Relaxed surfaces of ZnB2Se4 (I-42m)

Miller indices refer to the conventional cell with roughly a = 5.0 Å, c = 10.3 Å. A slab's termination, or an adsorbate's site, needn't be the most stable one. Unless it was free, the lattice is the bulk crystal's, which may come from another functional.

A (103) slab (8 B, 16 Se and 4 Zn atoms), relaxed in r2SCAN+rVV10:
28
Lattice="4.8548 0 0 -2.4274 9.106 0 0 0 24.5215" pbc="T T F"
Se 1.542 7.116 6.85
Se 1.094 3.878 6.89
B 2.169 5.431 7.546
Zn 2.233 8.942 8.115
Se 3.501 1.949 8.27
B 0.014 3.535 8.6
Se -1.071 5.383 8.771
Se -1.08 8.963 9.906
B 2.434 1.655 10.066
Se 1.14 3.265 10.381
Zn 2.48 5.22 10.79
Se 1.158 7.177 11.217
B 2.454 8.804 11.551
Se 3.765 1.481 11.711
Se -1.09 5.084 12.81
B 0.026 6.867 12.97
Se -1.269 8.494 13.305
Zn 2.48 1.344 13.731
Se 1.14 3.3 14.14
B 2.434 4.91 14.456
Se 1.348 6.708 14.616
Se 3.784 1.182 15.751
B 0.014 3.03 15.921
Se 3.501 4.615 16.251
Zn -0.194 6.729 16.407
B 2.169 1.134 16.976
Se 1.094 2.687 17.632
Se -0.885 8.555 17.672
